Relaxed point defects in ScB3C3 (P-62m)

Each is one defect in a periodic cell, named by the atoms that it adds and removes. Nearby atoms may have rearranged, and its site needn't be the most stable one. Unless it was free, the lattice is the bulk crystal's, which may come from another functional.

One C vacancy (B36C35Sc12, charge +2), relaxed in r2SCAN:
83
Lattice="4.6985 -8.138 3.7619 -9.397 0 3.7619 -4.6985 -8.138 -3.7619" pbc="T T T"
B -3.167 -10.836 -1.874
B -5.496 -9.526 -1.884
C -3.88 -9.467 -1.884
C -6.226 -8.14 -1.876
B -3.142 -8.141 -1.89
B -5.495 -6.753 -1.884
C -3.879 -6.814 -1.883
B -3.167 -5.444 -1.874
B -7.776 -8.139 -1.846
Sc -2.365 -12.241 0.023
Sc -9.463 -8.14 -0.01
Sc -4.724 -8.14 0.028
Sc -0.07 -8.141 0.029
Sc -2.365 -4.04 0.023
B -5.505 -14.879 1.894
C -3.921 -14.945 1.919
B -7.854 -13.612 1.876
B -3.152 -13.613 1.9
C -1.563 -13.553 1.875
C -6.275 -13.547 1.874
B -10.129 -12.245 1.886
C -8.593 -12.213 1.888
B -5.436 -12.214 1.874
C -3.893 -12.213 1.889
B -0.737 -12.209 1.871
C 0.805 -12.207 1.883
C -10.992 -10.899 1.89
C -6.288 -10.872 1.873
C -1.582 -10.876 1.869
B -7.859 -10.832 1.878
B -3.164 -10.812 1.874
B 1.537 -10.807 1.869
B -10.091 -9.744 1.885
C -8.631 -9.456 1.896
B -5.516 -9.542 1.882
C -3.937 -9.478 1.87
B -0.816 -9.541 1.887
C 0.764 -9.475 1.855
B -7.782 -8.139 1.893
C -6.255 -8.14 1.89
B -3.094 -8.139 1.878
C -1.551 -8.14 1.895
B 1.606 -8.139 1.853
C -8.631 -6.824 1.897
C -3.937 -6.801 1.873
C 0.764 -6.804 1.859
B -5.516 -6.737 1.884
B -0.816 -6.738 1.888
B -10.088 -6.533 1.886
B -3.165 -5.467 1.874
B 1.537 -5.472 1.869
C -10.992 -5.38 1.889
B -7.859 -5.447 1.878
C -6.289 -5.407 1.871
C -1.582 -5.403 1.867
C -8.593 -4.066 1.89
B -5.436 -4.065 1.875
C -3.893 -4.066 1.889
B -0.738 -4.07 1.872
C 0.805 -4.073 1.883
B -10.129 -4.033 1.887
B -7.854 -2.668 1.878
C -6.276 -2.732 1.877
B -3.152 -2.666 1.901
C -1.564 -2.727 1.878
B -5.505 -1.401 1.893
C -3.922 -1.334 1.917
Sc -7.047 -12.209 3.748
Sc -7.046 -4.073 3.749
Sc -2.346 -12.191 3.753
Sc -4.704 -8.141 3.759
Sc 0.014 -8.141 3.765
Sc -2.347 -4.089 3.753
C -6.285 -10.863 5.633
B -5.51 -9.534 5.626
C -3.929 -9.475 5.628
C -6.249 -8.14 5.632
B -3.085 -8.14 5.632
C -3.929 -6.804 5.631
B -5.509 -6.745 5.627
C -6.285 -5.417 5.631
C -1.542 -8.14 5.666
Sc -4.717 -8.141 7.48

One C vacancy (B36C35Sc12, charge +1, atomic moments summing to 0.6 μB), relaxed in r2SCAN:
83
Lattice="4.6985 -8.138 3.7619 -9.397 0 3.7619 -4.6985 -8.138 -3.7619" pbc="T T T"
B -3.17 -10.838 -1.876
B -5.486 -9.528 -1.881
C -3.873 -9.469 -1.885
B -7.77 -8.139 -1.856
C -6.22 -8.14 -1.874
B -3.113 -8.141 -1.889
B -5.486 -6.751 -1.881
C -3.872 -6.812 -1.884
B -3.17 -5.442 -1.876
Sc -2.373 -12.232 0.014
Sc -9.448 -8.141 -0.012
Sc -4.692 -8.141 0.017
Sc -0.067 -8.14 0.021
Sc -2.374 -4.048 0.015
B -5.502 -14.882 1.879
C -3.919 -14.945 1.905
B -7.855 -13.61 1.879
B -3.149 -13.612 1.898
C -1.562 -13.551 1.877
C -6.276 -13.548 1.874
B -10.133 -12.239 1.886
C -8.596 -12.21 1.888
B -5.44 -12.213 1.878
C -3.895 -12.213 1.893
B -0.74 -12.205 1.87
C 0.801 -12.203 1.881
C -10.997 -10.895 1.889
C -6.293 -10.87 1.874
C -1.584 -10.873 1.871
B -7.865 -10.826 1.878
B -3.166 -10.811 1.878
B 1.535 -10.808 1.871
B -10.116 -9.714 1.884
C -8.642 -9.453 1.888
B -5.518 -9.537 1.88
C -3.937 -9.477 1.875
B -0.817 -9.538 1.893
C 0.764 -9.475 1.862
B -7.792 -8.14 1.888
C -6.257 -8.14 1.888
B -3.097 -8.14 1.883
C -1.551 -8.14 1.91
B 1.607 -8.139 1.857
C -8.641 -6.826 1.889
C -3.937 -6.802 1.877
C 0.764 -6.805 1.865
B -5.517 -6.743 1.881
B -0.817 -6.742 1.895
B -10.112 -6.56 1.884
B -7.865 -5.452 1.878
B -3.166 -5.469 1.878
B 1.535 -5.471 1.87
C -10.996 -5.384 1.888
C -6.292 -5.41 1.872
C -1.584 -5.407 1.869
C -8.596 -4.069 1.888
B -5.44 -4.067 1.878
C -3.895 -4.067 1.894
B -0.74 -4.074 1.87
C 0.801 -4.077 1.88
B -10.132 -4.039 1.887
B -7.854 -2.669 1.88
C -6.275 -2.731 1.875
B -3.149 -2.668 1.9
C -1.562 -2.729 1.88
B -5.502 -1.398 1.878
C -3.919 -1.335 1.903
Sc -7.049 -12.207 3.755
Sc -2.347 -12.193 3.755
Sc -4.702 -8.141 3.761
Sc 0.02 -8.141 3.762
Sc -7.049 -4.073 3.755
Sc -2.347 -4.088 3.755
C -6.284 -10.865 5.636
B -5.507 -9.534 5.635
C -3.927 -9.475 5.632
C -6.247 -8.14 5.638
B -3.085 -8.139 5.634
C -1.539 -8.14 5.64
C -3.927 -6.804 5.634
B -5.507 -6.745 5.636
C -6.284 -5.414 5.633
Sc -4.69 -8.141 7.498

One Sc vacancy (B36C36Sc11, charge -3), relaxed in r2SCAN:
83
Lattice="4.6985 -8.138 3.7619 -9.397 0 3.7619 -4.6985 -8.138 -3.7619" pbc="T T T"
B -5.491 -9.506 -1.883
B -3.117 -8.138 -1.896
B -5.49 -6.768 -1.881
B -3.164 -10.794 -1.846
C -3.921 -9.482 -1.775
B -7.766 -8.137 -1.849
C -3.92 -6.793 -1.772
B -3.164 -5.48 -1.848
C -6.252 -8.137 -1.738
Sc -2.361 -12.184 -0.009
Sc -9.373 -8.137 -0.014
Sc -4.693 -8.138 -0.024
Sc -0.004 -8.138 -0.004
Sc -7.05 -4.071 0
Sc -2.362 -4.093 -0.009
B -7.859 -13.614 1.84
C -1.572 -13.552 1.83
C -10.949 -8.137 1.838
B 1.627 -8.137 1.829
B -7.859 -2.661 1.842
C -1.572 -2.723 1.831
B -5.507 -14.882 1.881
C -3.927 -14.935 1.866
B -3.15 -13.602 1.86
C -6.269 -13.539 1.872
B -10.135 -12.21 1.885
C -8.59 -12.201 1.889
B -5.437 -12.206 1.89
C -3.89 -12.205 1.89
B -0.739 -12.212 1.862
C 0.806 -12.202 1.888
C -10.968 -10.871 1.87
C -6.274 -10.868 1.888
C -1.577 -10.87 1.881
B -7.853 -10.812 1.892
B -3.157 -10.805 1.886
B 1.548 -10.81 1.888
B -10.208 -9.528 1.859
C -8.624 -9.473 1.875
B -5.499 -9.523 1.883
C -3.927 -9.471 1.879
B -0.805 -9.531 1.886
C 0.769 -9.477 1.862
B -7.779 -8.137 1.879
C -6.238 -8.137 1.888
B -3.096 -8.137 1.885
C -1.545 -8.137 1.894
C -8.623 -6.802 1.878
B -5.498 -6.752 1.884
C -3.926 -6.804 1.881
C 0.77 -6.797 1.865
B -10.207 -6.746 1.859
B -0.803 -6.743 1.886
B -7.852 -5.462 1.892
B -3.157 -5.469 1.886
B 1.548 -5.464 1.888
C -10.968 -5.404 1.868
C -6.273 -5.408 1.886
C -1.576 -5.405 1.878
B -10.135 -4.065 1.886
C -8.59 -4.074 1.891
B -5.437 -4.069 1.891
C -3.89 -4.069 1.89
B -0.739 -4.062 1.862
C 0.805 -4.072 1.888
C -6.268 -2.735 1.876
B -3.15 -2.672 1.86
B -5.507 -1.392 1.881
C -3.927 -1.339 1.864
Sc -7.068 -12.236 3.768
Sc -4.696 -8.139 3.791
Sc 0.041 -8.138 3.764
Sc -2.352 -4.066 3.761
Sc -7.067 -4.042 3.769
C -3.918 -9.486 5.509
C -6.252 -8.137 5.539
C -3.918 -6.789 5.513
B -3.114 -8.137 5.637
B -5.488 -6.767 5.65
C -6.27 -10.863 5.68
B -5.488 -9.508 5.651
C -1.548 -8.137 5.683
C -6.27 -5.412 5.678

One B vacancy (B35C36Sc12, charge -1), loosely relaxed in r2SCAN:
83
Lattice="4.6985 -8.138 3.7619 -9.397 0 3.7619 -4.6985 -8.138 -3.7619" pbc="T T T"
C -3.981 -6.642 -1.959
B -3.183 -10.861 -1.912
B -7.759 -8.138 -1.9
B -5.534 -6.727 -1.899
B -3.166 -5.411 -1.888
B -5.551 -9.575 -1.822
C -4.003 -9.63 -1.794
C -6.214 -8.144 -1.848
Sc -4.315 -8.127 -0.267
Sc -9.359 -8.139 -0.051
Sc -2.389 -12.183 -0.014
Sc 0.048 -8.125 0.039
Sc -2.376 -4.076 0.009
Sc -13.723 -8.2 0.274
C -1.595 -13.51 1.848
C -10.986 -10.897 1.837
C -6.299 -10.851 1.839
B -5.516 -9.504 1.822
B -5.516 -6.77 1.816
B -7.88 -5.458 1.844
C -6.297 -5.421 1.816
C 0.791 -4.125 1.833
B -5.5 -14.874 1.879
C -3.916 -14.935 1.856
B -7.853 -13.606 1.901
B -3.168 -13.584 1.862
C -6.273 -13.535 1.891
B -10.141 -12.22 1.879
C -8.595 -12.207 1.905
B -5.454 -12.187 1.87
C -3.909 -12.19 1.871
B -0.749 -12.184 1.862
C 0.797 -12.151 1.915
C -1.589 -10.854 1.861
B -7.884 -10.808 1.865
B -3.173 -10.792 1.877
B 1.554 -10.783 1.918
B -10.28 -9.534 1.873
C -8.658 -9.457 1.871
C -3.939 -9.461 1.899
B -0.813 -9.526 1.86
C 0.772 -9.462 1.863
C -10.843 -8.12 1.884
B -7.812 -8.133 1.865
C -6.265 -8.136 1.858
B -3.108 -8.139 1.911
C -1.552 -8.139 1.866
B 1.63 -8.138 1.912
C -8.65 -6.803 1.86
C -3.94 -6.812 1.9
B -0.816 -6.75 1.878
C 0.77 -6.813 1.89
B -10.265 -6.724 1.87
B -3.176 -5.484 1.893
B 1.549 -5.492 1.88
C -10.976 -5.362 1.869
C -1.592 -5.425 1.882
C -8.591 -4.06 1.877
B -5.454 -4.087 1.858
C -3.915 -4.087 1.893
B -0.754 -4.097 1.87
B -10.136 -4.045 1.898
C -1.611 -2.774 1.891
B -7.85 -2.666 1.879
C -6.271 -2.738 1.868
B -3.18 -2.697 1.886
B -5.502 -1.399 1.874
C -3.918 -1.34 1.864
Sc -2.362 -12.181 3.747
Sc -7.057 -12.168 3.766
Sc -4.734 -8.136 3.782
Sc 0.003 -8.144 3.762
Sc -7.051 -4.108 3.755
Sc -2.368 -4.098 3.758
C -3.91 -9.467 5.647
B -3.086 -8.133 5.636
C -6.267 -10.847 5.699
B -5.484 -9.506 5.742
C -1.534 -8.137 5.658
B -5.482 -6.765 5.749
C -3.912 -6.808 5.657
C -6.269 -5.421 5.672
C -6.227 -8.136 5.75

One interstitial C atom (B36C37Sc12, charge +2), loosely relaxed in r2SCAN:
85
Lattice="4.6985 -8.138 3.7619 -9.397 0 3.7619 -4.6985 -8.138 -3.7619" pbc="T T T"
B -3.162 -10.822 -1.89
B -5.52 -9.536 -1.913
C -3.947 -9.493 -1.912
B -7.763 -8.136 -1.937
C -6.233 -8.136 -1.923
B -3.194 -8.135 -1.905
C -3.948 -6.777 -1.906
B -5.521 -6.735 -1.911
B -3.162 -5.449 -1.892
C -1.647 -8.135 -1.163
Sc -9.283 -8.136 -0.108
Sc -2.352 -12.208 0.012
Sc -4.672 -8.138 0.025
Sc -2.35 -4.063 0.012
Sc 0.116 -8.134 0.164
C -11.03 -8.134 1.257
C -3.925 -9.473 1.835
C -3.925 -6.801 1.843
B -5.501 -14.869 1.883
C -3.916 -14.931 1.862
B -7.851 -13.598 1.864
B -3.155 -13.597 1.875
C -6.275 -13.536 1.855
C -1.579 -13.536 1.86
B -10.135 -12.206 1.864
C -8.596 -12.198 1.88
B -5.434 -12.201 1.862
C -3.894 -12.201 1.89
B -0.734 -12.201 1.869
C 0.81 -12.202 1.88
C -10.983 -10.867 1.867
C -6.282 -10.863 1.869
C -1.574 -10.868 1.879
B -7.863 -10.803 1.881
B -3.155 -10.806 1.878
B 1.548 -10.808 1.893
B -10.177 -9.575 1.908
C -8.632 -9.456 1.913
B -5.509 -9.534 1.86
B -7.784 -8.137 1.907
C -6.247 -8.137 1.868
B -3.078 -8.135 1.871
C -8.63 -6.818 1.914
B -10.176 -6.699 1.906
B -5.509 -6.739 1.862
B -7.863 -5.47 1.883
B -3.156 -5.465 1.874
B 1.547 -5.463 1.897
C -10.984 -5.405 1.861
C -6.282 -5.411 1.87
C -1.575 -5.404 1.872
B -10.135 -4.066 1.861
C -8.597 -4.076 1.887
B -5.435 -4.071 1.866
C -3.894 -4.072 1.887
B -0.734 -4.069 1.87
C 0.809 -4.069 1.887
B -7.851 -2.675 1.871
C -6.276 -2.737 1.865
B -3.154 -2.675 1.877
C -1.579 -2.736 1.863
B -5.502 -1.404 1.882
C -3.918 -1.342 1.86
B -0.807 -9.539 1.964
C 0.784 -9.474 1.972
C -1.54 -8.136 2.001
B 1.639 -8.135 1.989
C 0.784 -6.798 1.975
B -0.807 -6.732 1.966
Sc -7.047 -12.195 3.743
Sc -4.702 -8.137 3.749
Sc -7.049 -4.079 3.746
Sc -2.352 -12.219 3.753
Sc -0.006 -8.137 3.789
Sc -2.351 -4.055 3.751
C -6.275 -10.871 5.624
B -5.5 -9.539 5.624
C -3.918 -9.477 5.604
B -3.071 -8.136 5.604
C -3.919 -6.796 5.607
B -5.5 -6.732 5.625
C -6.275 -5.401 5.625
C -6.228 -8.136 5.655
C -1.532 -8.137 5.658
Sc -4.669 -8.135 7.46

One interstitial C atom (B36C37Sc12, charge -2), loosely relaxed in r2SCAN:
85
Lattice="4.6985 -8.138 3.7619 -9.397 0 3.7619 -4.6985 -8.138 -3.7619" pbc="T T T"
B -7.78 -8.129 -1.962
B -3.18 -10.82 -1.894
B -5.522 -9.536 -1.876
C -3.966 -9.504 -1.872
C -6.245 -8.129 -1.865
B -3.102 -8.128 -1.877
C -3.966 -6.752 -1.87
B -5.521 -6.721 -1.879
B -3.18 -5.436 -1.893
C -1.659 -8.128 -1.152
Sc -9.293 -8.129 -0.059
Sc -4.6 -8.127 -0.052
Sc -7.058 -12.192 -0.003
Sc -2.373 -12.175 -0.013
Sc -2.375 -4.085 -0.011
Sc -13.966 -8.126 0.059
C -11.065 -8.127 1.129
B -5.509 -14.877 1.84
C -3.926 -14.922 1.798
B -7.79 -8.127 1.849
C -6.289 -5.409 1.848
B -5.511 -1.379 1.838
C -3.928 -1.336 1.796
B -7.86 -13.58 1.879
B -3.168 -13.583 1.854
C -6.279 -13.529 1.877
C -1.595 -13.523 1.853
B -10.158 -12.177 1.86
C -8.606 -12.191 1.88
B -5.455 -12.189 1.866
C -3.908 -12.186 1.886
B -0.76 -12.184 1.855
C 0.784 -12.182 1.875
C -11.003 -10.859 1.857
C -1.586 -10.851 1.867
B -7.882 -10.783 1.867
C -6.291 -10.846 1.852
B -3.163 -10.796 1.893
B 1.538 -10.798 1.897
B -10.27 -9.464 1.866
B -5.508 -9.513 1.869
C -3.929 -9.459 1.909
B -0.812 -9.508 1.899
C 0.774 -9.467 1.916
C -8.646 -9.441 1.857
C -6.248 -8.128 1.879
B -3.092 -8.127 1.914
C -1.542 -8.127 1.948
B 1.619 -8.13 1.936
B -10.268 -6.79 1.863
C -8.645 -6.812 1.858
C -3.928 -6.795 1.911
C 0.776 -6.792 1.92
B -5.508 -6.742 1.873
B -0.81 -6.747 1.903
B -7.88 -5.47 1.864
B -3.161 -5.459 1.895
B 1.538 -5.46 1.894
C -11.003 -5.397 1.858
C -1.584 -5.405 1.869
B -10.159 -4.078 1.86
C -8.606 -4.064 1.878
B -5.455 -4.065 1.865
C -3.908 -4.07 1.889
B -0.757 -4.072 1.859
C 0.787 -4.075 1.873
B -7.862 -2.674 1.88
C -6.281 -2.727 1.877
B -3.168 -2.673 1.859
C -1.594 -2.735 1.858
Sc -7.074 -12.172 3.754
Sc -2.362 -12.199 3.756
Sc -9.29 -8.127 3.793
Sc -4.721 -8.127 3.769
Sc -0.007 -8.128 3.755
Sc -7.076 -4.083 3.754
C -6.279 -10.861 5.646
C -3.923 -9.466 5.624
B -3.087 -8.127 5.598
C -1.541 -8.127 5.561
C -3.922 -6.787 5.625
C -6.278 -5.394 5.639
B -5.5 -9.52 5.678
C -6.237 -8.127 5.71
B -5.499 -6.735 5.68

One interstitial C atom (B36C37Sc12, charge +1, atomic moments summing to 0.6 μB), loosely relaxed in r2SCAN:
85
Lattice="4.6985 -8.138 3.7619 -9.397 0 3.7619 -4.6985 -8.138 -3.7619" pbc="T T T"
B -3.168 -10.818 -1.894
B -5.518 -9.54 -1.905
C -3.957 -9.499 -1.906
B -7.764 -8.136 -1.939
C -6.236 -8.136 -1.913
B -3.154 -8.137 -1.902
C -3.957 -6.774 -1.903
B -5.518 -6.732 -1.903
B -3.168 -5.454 -1.896
C -1.66 -8.137 -1.15
Sc -9.287 -8.134 -0.105
Sc -2.359 -12.198 0.01
Sc -14.041 -8.137 -0.017
Sc -4.648 -8.137 -0.013
Sc -2.358 -4.074 0.01
Sc 0.123 -8.136 0.148
C -11.049 -8.134 1.229
B -5.501 -14.871 1.874
C -3.918 -14.93 1.852
B -7.851 -13.596 1.867
B -3.156 -13.594 1.873
C -6.275 -13.535 1.858
C -1.583 -13.533 1.862
B -10.137 -12.198 1.864
C -8.597 -12.196 1.88
B -5.437 -12.198 1.863
C -3.896 -12.197 1.89
B -0.737 -12.199 1.869
C 0.807 -12.201 1.881
C -10.985 -10.858 1.86
C -6.284 -10.859 1.861
C -1.574 -10.865 1.877
B -7.864 -10.799 1.876
B -3.154 -10.803 1.884
B 1.55 -10.808 1.9
B -10.192 -9.545 1.911
C -8.635 -9.453 1.913
B -5.504 -9.528 1.857
C -3.924 -9.469 1.86
B -7.781 -8.136 1.904
C -6.243 -8.136 1.863
B -3.078 -8.136 1.884
C -8.634 -6.82 1.914
C -3.924 -6.803 1.863
B -10.192 -6.728 1.911
B -5.503 -6.744 1.859
B -7.865 -5.474 1.877
B -3.154 -5.469 1.881
B 1.549 -5.464 1.9
C -10.985 -5.414 1.856
C -6.284 -5.414 1.862
C -1.574 -5.407 1.872
B -10.137 -4.074 1.863
C -8.597 -4.076 1.883
B -5.437 -4.074 1.865
C -3.896 -4.075 1.887
B -0.737 -4.072 1.868
C 0.807 -4.072 1.884
B -7.851 -2.676 1.87
C -6.275 -2.738 1.864
B -3.156 -2.678 1.872
C -1.583 -2.74 1.862
B -5.501 -1.401 1.874
C -3.918 -1.343 1.851
B -0.804 -9.533 1.954
C 0.786 -9.475 1.966
C -1.534 -8.136 1.989
B 1.64 -8.136 1.984
C 0.786 -6.797 1.968
B -0.804 -6.738 1.954
Sc -7.049 -12.192 3.749
Sc -7.05 -4.083 3.75
Sc -2.352 -12.218 3.753
Sc -4.704 -8.136 3.754
Sc 0 -8.137 3.784
Sc -2.352 -4.055 3.751
C -6.272 -10.874 5.633
B -5.494 -9.537 5.637
C -3.917 -9.475 5.604
B -3.072 -8.136 5.606
C -1.53 -8.136 5.644
C -3.917 -6.797 5.607
B -5.494 -6.735 5.64
C -6.272 -5.399 5.633
C -6.225 -8.136 5.67

One interstitial C atom (B36C37Sc12, charge -1, atomic moments summing to 0.6 μB), loosely relaxed in r2SCAN:
85
Lattice="4.6985 -8.138 3.7619 -9.397 0 3.7619 -4.6985 -8.138 -3.7619" pbc="T T T"
B -7.778 -8.127 -1.964
B -3.183 -10.814 -1.894
B -5.524 -9.536 -1.884
C -3.972 -9.502 -1.879
C -6.247 -8.128 -1.883
B -3.116 -8.129 -1.881
C -3.972 -6.754 -1.877
B -5.524 -6.72 -1.883
B -3.182 -5.443 -1.894
C -1.666 -8.129 -1.162
Sc -9.297 -8.126 -0.095
Sc -4.621 -8.126 -0.05
Sc -2.376 -12.177 -0.006
Sc -13.984 -8.127 0.045
Sc -2.375 -4.082 -0.004
C -11.072 -8.125 1.151
B -5.51 -14.871 1.839
C -3.927 -14.919 1.807
C -6.294 -5.41 1.849
B -5.51 -1.384 1.837
C -3.927 -1.337 1.806
B -7.861 -13.583 1.872
B -3.168 -13.58 1.857
C -6.281 -13.528 1.868
C -1.595 -13.521 1.854
B -10.156 -12.18 1.862
C -8.609 -12.189 1.88
B -5.455 -12.187 1.864
C -3.909 -12.184 1.886
B -0.756 -12.186 1.858
C 0.788 -12.187 1.875
C -10.999 -10.849 1.856
B -7.879 -10.787 1.87
C -6.293 -10.845 1.852
B -3.163 -10.794 1.89
C -1.584 -10.85 1.869
B 1.54 -10.801 1.897
B -10.241 -9.488 1.877
B -5.509 -9.513 1.866
C -3.93 -9.459 1.899
B -0.809 -9.513 1.91
C 0.778 -9.468 1.926
C -8.648 -9.442 1.87
B -7.792 -8.128 1.86
C -6.251 -8.128 1.873
B -3.091 -8.128 1.903
C -1.539 -8.127 1.949
B 1.625 -8.128 1.943
B -10.241 -6.768 1.877
C -8.647 -6.813 1.871
C -3.931 -6.797 1.901
C 0.778 -6.788 1.93
B -5.509 -6.741 1.869
B -0.81 -6.742 1.914
B -7.88 -5.468 1.866
B -3.164 -5.462 1.891
B 1.54 -5.456 1.893
C -10.998 -5.406 1.857
C -1.585 -5.405 1.871
B -10.156 -4.076 1.864
C -8.609 -4.066 1.878
B -5.455 -4.068 1.864
C -3.91 -4.071 1.89
B -0.756 -4.07 1.86
C 0.788 -4.07 1.873
B -7.861 -2.673 1.872
C -6.281 -2.728 1.869
B -3.169 -2.675 1.861
C -1.596 -2.735 1.859
Sc -7.068 -12.18 3.754
Sc -2.361 -12.2 3.751
Sc -9.285 -8.127 3.837
Sc -4.717 -8.128 3.764
Sc -0.006 -8.127 3.76
Sc -7.071 -4.078 3.753
Sc -2.36 -4.054 3.752
C -6.278 -10.863 5.644
C -3.922 -9.467 5.616
B -3.086 -8.127 5.601
C -1.539 -8.127 5.581
C -3.923 -6.788 5.618
C -6.278 -5.392 5.639
B -5.498 -9.523 5.668
C -6.234 -8.128 5.7
B -5.498 -6.733 5.67

One interstitial Sc atom (B36C36Sc13, charge +3), relaxed in r2SCAN:
85
Lattice="4.6985 -8.138 3.7619 -9.397 0 3.7619 -4.6985 -8.138 -3.7619" pbc="T T T"
B -3.164 -10.798 -1.88
B -5.51 -9.536 -1.895
C -3.932 -9.469 -1.899
B -7.781 -8.154 -1.859
C -6.243 -8.137 -1.875
B -3.093 -8.137 -1.862
C -3.927 -6.799 -1.881
B -5.502 -6.744 -1.895
B -3.167 -5.463 -1.914
Sc -2.397 -12.182 -0.018
Sc -9.427 -8.488 0.003
Sc -4.714 -8.134 -0.003
Sc -2.336 -4.117 0.013
Sc -6.738 -3.924 0.002
C -8.624 -6.823 1.714
C -10.991 -5.401 1.717
C -8.579 -4.067 1.74
C -1.561 -13.536 1.812
C -8.6 -12.206 1.8
B -0.725 -12.2 1.799
C -6.284 -10.861 1.797
C -1.568 -10.859 1.817
B -7.862 -10.808 1.78
B -10.225 -6.791 1.819
B -7.802 -5.462 1.817
B -10.167 -4.027 1.814
B -5.504 -1.413 1.797
C -3.923 -1.349 1.8
B -5.524 -14.932 1.942
B -7.865 -13.603 1.9
B -3.101 -13.6 1.94
B -10.143 -12.209 1.853
B -5.467 -12.169 1.939
C 0.8 -12.196 1.946
C -10.982 -10.875 1.881
B -3.145 -10.802 1.919
C -8.629 -9.487 1.945
B -5.503 -9.534 1.863
C -3.926 -9.477 1.867
B -0.802 -9.522 1.867
C 0.774 -9.462 1.881
B -7.78 -8.15 1.855
C -6.243 -8.141 1.902
B -3.079 -8.144 1.866
C -1.538 -8.134 1.893
B 1.628 -8.132 1.879
B -5.498 -6.75 1.903
C -3.927 -6.812 1.868
C 0.777 -6.797 1.877
B -0.808 -6.741 1.879
B -3.16 -5.482 1.87
B 1.545 -5.468 1.898
C -6.26 -5.409 1.94
C -1.576 -5.411 1.852
C -3.885 -4.078 1.897
B -0.733 -4.066 1.867
C 0.802 -4.067 1.902
B -7.847 -2.667 1.861
B -3.149 -2.684 1.856
C -1.578 -2.737 1.86
C -3.925 -14.955 2.029
C -6.288 -13.535 2.03
B 1.536 -10.786 1.975
B -10.217 -9.552 1.992
C -10.947 -8.157 1.968
B -5.414 -4.076 1.992
C -6.266 -2.737 1.959
C -3.874 -12.196 2.063
Sc 0.033 -8.103 3.742
Sc -2.328 -4.122 3.73
Sc -9.389 -16.268 3.759
Sc -4.701 -13.563 3.758
Sc -7.34 -12.016 3.759
Sc -4.699 -8.154 3.759
Sc -9.365 -8.1 3.781
Sc -7.11 -4.076 3.783
C -3.925 -9.479 5.637
C -1.546 -8.155 5.586
B -3.089 -8.142 5.623
C -3.922 -6.802 5.631
B -5.501 -6.735 5.635
C -6.278 -5.403 5.641
C -6.288 -10.858 5.689
B -5.502 -9.527 5.661
C -6.233 -8.136 5.652

One interstitial Sc atom (B36C36Sc13, charge +1, atomic moments summing to 1.3 μB), relaxed in r2SCAN:
85
Lattice="4.6985 -8.138 3.7619 -9.397 0 3.7619 -4.6985 -8.138 -3.7619" pbc="T T T"
B -3.162 -10.811 -1.881
B -5.508 -9.539 -1.885
C -3.931 -9.477 -1.886
B -7.779 -8.152 -1.857
C -6.239 -8.141 -1.868
B -3.094 -8.146 -1.873
C -3.924 -6.803 -1.901
B -5.498 -6.746 -1.895
B -3.164 -5.466 -1.909
Sc -2.389 -12.212 -0.005
Sc -9.442 -8.427 0.001
Sc -4.703 -8.132 -0.001
Sc -9.394 -5.429 -0.001
Sc -2.325 -4.108 0.001
Sc -6.785 -3.966 -0.004
C -1.554 -13.541 1.821
C -8.6 -12.206 1.822
B -0.724 -12.203 1.807
C -6.289 -10.852 1.832
C -1.569 -10.861 1.815
B -7.865 -10.803 1.811
B -10.222 -6.791 1.825
C -8.625 -6.816 1.762
B -7.806 -5.458 1.82
C -10.985 -5.402 1.766
C -8.581 -4.066 1.77
B -10.168 -4.032 1.821
B -5.508 -1.411 1.808
C -3.922 -1.349 1.811
B -5.521 -14.93 1.935
B -7.865 -13.602 1.904
B -3.106 -13.596 1.935
B -10.145 -12.211 1.853
B -5.467 -12.171 1.938
C 0.805 -12.2 1.944
C -10.984 -10.879 1.884
B -3.149 -10.801 1.903
C -8.631 -9.48 1.932
B -5.506 -9.528 1.867
C -3.925 -9.472 1.877
B -0.803 -9.522 1.864
C 0.771 -9.462 1.879
C -10.952 -8.162 1.939
B -7.781 -8.145 1.853
C -6.242 -8.135 1.877
B -3.081 -8.139 1.875
C -1.539 -8.134 1.89
B 1.617 -8.133 1.878
C -3.922 -6.806 1.874
C 0.776 -6.799 1.874
B -5.497 -6.744 1.891
B -0.807 -6.742 1.885
B -3.154 -5.472 1.888
B 1.543 -5.466 1.879
C -6.251 -5.405 1.928
C -1.573 -5.408 1.876
C -3.881 -4.075 1.909
B -0.736 -4.071 1.877
C 0.803 -4.072 1.885
B -7.851 -2.668 1.85
C -6.269 -2.738 1.934
B -3.147 -2.684 1.866
C -1.575 -2.74 1.874
C -3.925 -14.955 1.993
C -6.285 -13.538 1.994
C -3.88 -12.2 2
B 1.536 -10.789 1.965
B -10.22 -9.551 1.969
B -5.415 -4.076 1.971
Sc -7.272 -12.033 3.762
Sc -9.382 -8.094 3.763
Sc -4.705 -8.146 3.759
Sc 0.024 -8.102 3.76
Sc -7.102 -4.079 3.761
Sc -2.313 -4.1 3.758
Sc -9.391 -0.002 3.758
C -3.929 -9.478 5.627
C -1.551 -8.161 5.592
B -3.092 -8.144 5.627
C -3.925 -6.803 5.645
B -5.505 -6.739 5.64
C -6.278 -5.405 5.625
C -6.289 -10.852 5.686
B -5.508 -9.526 5.654
C -6.239 -8.133 5.652
